Relaxed surfaces of FeTa5Mo4 (R-3m)

Miller indices refer to the conventional cell with roughly a = 4.5 Å, c = 27.6 Å. A slab's termination, or an adsorbate's site, needn't be the most stable one. Unless it was free, the lattice is the bulk crystal's, which may come from another functional.

A (11-20) slab (6 Fe, 24 Mo and 30 Ta atoms), relaxed in r2SCAN:
60
Lattice="7.808 0 0 2.6045 9.2005 0 0 0 26.178" pbc="T T F"
Mo 6.512 3.677 7.446
Mo 3.9 5.523 7.446
Mo 1.319 1.806 7.469
Ta 3.927 2.751 7.533
Ta 1.302 4.6 7.531
Ta 6.485 6.45 7.533
Mo 9.094 7.395 7.469
Fe 3.904 0 7.563
Ta 6.54 0.911 7.555
Ta 3.872 8.29 7.555
Fe 0 0 9.689
Ta 2.598 0.902 9.717
Mo 5.22 1.807 9.701
Ta 7.818 2.717 9.705
Mo 2.611 3.669 9.696
Ta 5.206 4.6 9.712
Mo 7.801 5.532 9.696
Ta 2.595 6.484 9.705
Mo 5.192 7.394 9.701
Ta 7.815 8.298 9.717
Fe 3.904 0 11.954
Ta 6.507 0.89 11.976
Mo 1.303 1.791 11.962
Ta 3.906 2.705 11.976
Mo 6.509 3.661 11.961
Ta 1.302 4.6 11.977
Mo 3.903 5.54 11.961
Ta 6.506 6.495 11.976
Mo 9.109 7.409 11.962
Ta 3.906 8.31 11.976
Fe 0 0 14.224
Ta 2.603 0.891 14.202
Mo 5.207 1.791 14.217
Ta 7.81 2.705 14.202
Mo 2.605 3.661 14.217
Ta 5.206 4.6 14.201
Mo 7.807 5.54 14.217
Ta 2.602 6.495 14.202
Mo 5.205 7.409 14.217
Ta 7.81 8.31 14.202
Fe 3.904 0 16.489
Ta 6.502 0.902 16.461
Mo 1.316 1.807 16.478
Ta 3.914 2.717 16.473
Mo 6.515 3.669 16.483
Ta 1.302 4.6 16.467
Mo 3.897 5.532 16.483
Ta 6.499 6.484 16.473
Mo 9.096 7.394 16.478
Ta 3.911 8.298 16.461
Fe 0 0 18.615
Ta 2.636 0.911 18.624
Ta 7.831 2.751 18.645
Ta 5.206 4.6 18.648
Ta 2.581 6.45 18.645
Ta 7.776 8.29 18.624
Mo 5.223 1.806 18.709
Mo 2.608 3.677 18.732
Mo 7.804 5.523 18.732
Mo 5.189 7.395 18.709

A (1 0 -1 10) slab (6 Fe, 24 Mo and 30 Ta atoms), relaxed in r2SCAN:
60
Lattice="4.5112 0 0 0 15.9358 0 0 0 26.2607" pbc="T T F"
Mo 0 0.008 7.492
Ta 2.256 1.622 7.546
Mo 0 3.226 7.483
Mo 0 9.558 7.536
Mo 0 12.749 7.524
Ta 2.256 4.815 7.558
Fe 0 6.399 7.602
Ta 2.256 8.002 7.632
Ta 2.256 11.135 7.622
Ta 2.256 14.34 7.581
Ta 0 1.593 9.745
Mo 2.256 3.198 9.726
Ta 0 4.799 9.727
Mo 2.256 6.413 9.717
Ta 0 8.031 9.735
Fe 2.256 9.583 9.73
Mo 2.256 15.924 9.748
Ta 0 11.145 9.759
Mo 2.256 12.731 9.777
Ta 0 14.32 9.784
Ta 2.256 1.562 12.048
Mo 0 3.173 12.015
Ta 2.256 4.782 12.021
Mo 0 6.389 11.987
Ta 2.256 8.008 11.986
Mo 0 9.605 11.968
Ta 2.256 11.191 12
Fe 0 12.755 11.997
Ta 2.256 14.323 12.037
Mo 0 15.906 12.033
Ta 0 7.972 14.24
Mo 2.256 9.58 14.246
Ta 0 11.192 14.212
Mo 2.256 12.783 14.227
Ta 0 14.365 14.224
Ta 0 1.562 14.261
Mo 2.256 3.148 14.293
Ta 0 4.746 14.275
Mo 2.256 6.365 14.274
Fe 2.256 15.934 14.264
Mo 0 0.022 16.484
Ta 2.256 1.608 16.501
Fe 0 3.171 16.531
Ta 2.256 4.722 16.526
Mo 0 6.34 16.544
Ta 2.256 7.953 16.534
Mo 0 9.555 16.535
Ta 2.256 11.16 16.516
Mo 0 12.765 16.512
Ta 2.256 14.369 16.476
Ta 0 1.618 18.639
Ta 0 4.749 18.63
Mo 2.256 0.004 18.736
Mo 2.256 3.194 18.725
Fe 2.256 6.351 18.658
Ta 0 7.937 18.702
Ta 0 11.13 18.715
Ta 0 14.348 18.68
Mo 2.256 9.526 18.777
Mo 2.256 12.745 18.768

A (0001) slab (4 Fe, 16 Mo and 20 Ta atoms), relaxed in r2SCAN with the first 20 atoms held:
40
Lattice="4.5112 0 0 0 7.808 0 0 0 32.3894" pbc="T T F"
Mo 2.256 1.304 12
Mo 0 5.208 12
Ta 0 0.003 12.938
Ta 2.256 3.907 12.938
Mo 0 2.605 13.875
Mo 2.256 6.509 13.875
Ta 2.256 1.305 14.833
Ta 0 5.209 14.833
Mo 0 0.002 15.739
Mo 2.256 3.906 15.739
Ta 0 2.603 16.651
Ta 2.256 6.507 16.651
Fe 2.256 1.305 17.538
Fe 0 5.209 17.538
Ta 0 0.006 18.425
Ta 2.256 3.91 18.425
Mo 0 2.608 19.337
Mo 2.256 6.512 19.337
Ta 2.256 1.305 20.243
Ta 0 5.209 20.243
Ta 2.256 3.901 7.689
Ta 0 7.805 7.689
Fe 0 2.607 8.469
Fe 2.256 6.511 8.469
Ta 2.256 1.307 9.145
Ta 0 5.211 9.145
Mo 0 0.004 10.141
Mo 2.256 3.908 10.141
Ta 0 2.605 11.056
Ta 2.256 6.509 11.056
Mo 0 0.004 21.223
Mo 2.256 3.908 21.223
Ta 0 2.606 22.123
Ta 2.256 6.51 22.123
Mo 2.256 1.304 23.176
Mo 0 5.208 23.176
Ta 0 0.003 23.923
Ta 2.256 3.907 23.923
Mo 0 2.607 24.699
Mo 2.256 6.511 24.699

A (10-17) slab (8 Fe, 32 Mo and 40 Ta atoms), relaxed in r2SCAN with the first 32 atoms held:
80
Lattice="9.0175 0 0 -2.2585 12.9513 0 0 0 25.6981" pbc="T T F"
Mo 2.251 5.86 10.809
Mo 6.76 5.86 10.809
Ta -0.005 7.42 11.096
Ta 4.504 7.42 11.096
Mo 2.249 9.017 11.347
Mo 6.758 9.017 11.347
Ta -0.006 10.599 11.612
Ta 4.503 10.599 11.612
Mo 2.248 12.182 11.878
Mo 6.757 12.182 11.878
Ta 2.252 0.828 12.129
Ta 6.761 0.828 12.129
Mo -0.004 2.387 12.416
Mo 4.504 2.387 12.416
Ta 2.248 3.95 12.698
Ta 6.757 3.95 12.698
Fe -0.005 5.498 13
Fe 4.504 5.498 13
Ta 2.251 7.046 13.301
Ta 6.76 7.046 13.301
Mo -0.005 8.609 13.584
Mo 4.503 8.609 13.584
Ta 2.247 10.169 13.871
Ta 6.756 10.169 13.871
Mo -0.007 11.766 14.122
Mo 4.501 11.766 14.122
Ta -0.004 0.397 14.387
Ta 4.505 0.397 14.387
Mo 2.25 1.979 14.652
Mo 6.758 1.979 14.652
Ta -0.005 3.577 14.903
Ta 4.504 3.577 14.903
Fe 0.006 0.198 7.701
Fe 4.515 0.198 7.701
Ta 2.265 1.722 7.898
Ta 6.774 1.722 7.898
Mo 0.001 3.182 8.085
Mo 4.509 3.182 8.085
Ta 2.25 4.724 8.398
Ta 6.759 4.724 8.398
Mo -0.005 6.297 8.584
Mo 4.504 6.297 8.584
Ta 2.25 7.832 8.922
Ta 6.759 7.832 8.922
Mo -0.006 9.406 9.111
Mo 4.503 9.406 9.111
Ta 2.248 10.956 9.416
Ta 6.757 10.956 9.416
Mo -0.005 12.545 9.554
Mo 4.503 12.545 9.554
Ta 0.001 1.207 9.962
Ta 4.51 1.207 9.962
Fe 2.252 2.766 10.194
Fe 6.761 2.766 10.194
Ta -0.004 4.305 10.524
Ta 4.504 4.305 10.524
Mo 2.249 5.126 15.188
Mo 6.758 5.126 15.188
Ta -0.005 6.699 15.48
Ta 4.504 6.699 15.48
Fe 2.248 8.227 15.789
Fe 6.757 8.227 15.789
Ta -0.006 9.822 16.087
Ta 4.503 9.822 16.087
Mo 2.247 11.381 16.358
Mo 6.756 11.381 16.358
Ta 2.251 0.012 16.575
Ta 6.76 0.012 16.575
Mo -0.005 1.572 16.882
Mo 4.504 1.572 16.882
Ta 2.249 3.145 17.069
Ta 6.758 3.145 17.069
Mo -0.005 4.688 17.411
Mo 4.504 4.688 17.411
Ta 2.249 6.258 17.592
Ta 6.758 6.258 17.592
Mo -0.008 7.809 17.882
Mo 4.501 7.809 17.882
Ta 2.248 9.264 17.994
Ta 6.757 9.264 17.994

A (11-23) slab (10 Fe, 40 Mo and 50 Ta atoms), relaxed in r2SCAN:
100
Lattice="7.808 0 0 -2.5991 18.9459 0 0 0 25.8536" pbc="T T F"
Fe 1.25 18.471 7.686
Ta 6.485 0.378 7.908
Ta 5.278 9.89 7.91
Mo 1.312 1.219 8.003
Mo -0.047 10.72 8.002
Ta 3.879 2.125 8.216
Ta 2.571 11.625 8.248
Mo 6.483 3.006 8.336
Mo 5.178 12.479 8.323
Ta 1.272 3.903 8.613
Ta -0.029 13.384 8.594
Mo 3.879 4.813 8.748
Mo 2.575 14.278 8.73
Ta 6.457 5.726 9.022
Ta 5.164 15.199 9.017
Mo 1.252 6.584 9.141
Mo -0.031 16.083 9.115
Ta 3.852 7.439 9.441
Ta 2.585 16.934 9.403
Fe 6.51 8.384 9.639
Fe 5.193 17.849 9.665
Ta 1.298 9.22 9.84
Ta -0.018 18.698 9.868
Mo 5.223 0.672 10.095
Mo 3.933 10.13 10.058
Ta 0.027 1.567 10.326
Ta -1.265 11.044 10.33
Mo 2.61 2.489 10.523
Mo 1.32 11.96 10.508
Ta 3.909 12.865 10.747
Ta 5.204 3.397 10.754
Mo -0.014 4.314 10.943
Mo -1.303 13.787 10.928
Ta 2.583 5.223 11.174
Ta 1.293 14.702 11.156
Mo 5.19 6.111 11.366
Mo 3.901 15.577 11.362
Ta 0.011 6.985 11.584
Ta -1.29 16.454 11.589
Fe 2.617 7.856 11.803
Fe 1.318 17.334 11.812
Ta 5.21 8.722 12.064
Ta 3.906 18.194 12.075
Mo 1.3 0.117 12.287
Mo 0.018 9.585 12.262
Ta 3.897 1.015 12.5
Ta 2.608 10.482 12.49
Mo 6.506 1.947 12.717
Mo 5.212 11.414 12.706
Ta 1.297 2.857 12.932
Ta 0.008 12.329 12.922
Mo 3.901 3.772 13.148
Mo 2.607 13.24 13.137
Ta 6.505 4.704 13.364
Ta 5.216 14.172 13.354
Mo 1.287 5.602 13.591
Mo 0.005 15.07 13.567
Ta 3.903 6.465 13.79
Ta 2.608 15.938 13.779
Fe 5.196 16.799 14.042
Fe 6.496 7.33 14.051
Ta 1.294 8.202 14.27
Ta -0.004 17.679 14.264
Mo 3.923 9.075 14.488
Mo 2.613 18.555 14.491
Ta 0.012 0.485 14.697
Ta -1.278 9.963 14.68
Mo 2.608 1.4 14.926
Mo 1.319 10.873 14.911
Ta 5.204 2.322 15.106
Ta 3.909 11.79 15.1
Mo -0.015 3.226 15.345
Mo -1.305 12.697 15.33
Ta 2.57 4.143 15.523
Ta 1.278 13.619 15.528
Mo 5.18 5.057 15.796
Mo 3.89 14.514 15.758
Ta 0.007 5.966 16.014
Ta -1.276 15.434 15.985
Fe 2.603 6.803 16.214
Fe 1.321 16.284 16.189
Ta 5.261 7.747 16.413
Ta 3.929 17.199 16.451
Mo 0.053 8.602 16.713
Mo -1.263 18.049 16.738
Ta 2.656 9.461 16.832
Ta 1.35 18.933 16.837
Mo 6.538 0.908 17.124
Mo 5.235 10.373 17.106
Ta 0.033 11.283 17.241
Ta 1.334 1.803 17.26
Mo 3.935 2.708 17.531
Mo 2.63 12.181 17.518
Ta 6.542 3.562 17.606
Ta 5.234 13.061 17.638
Mo 1.352 4.467 17.851
Ta 3.835 5.297 17.944
Mo -0.007 13.967 17.85
Ta 2.628 14.808 17.946
Fe 5.264 15.661 18.167
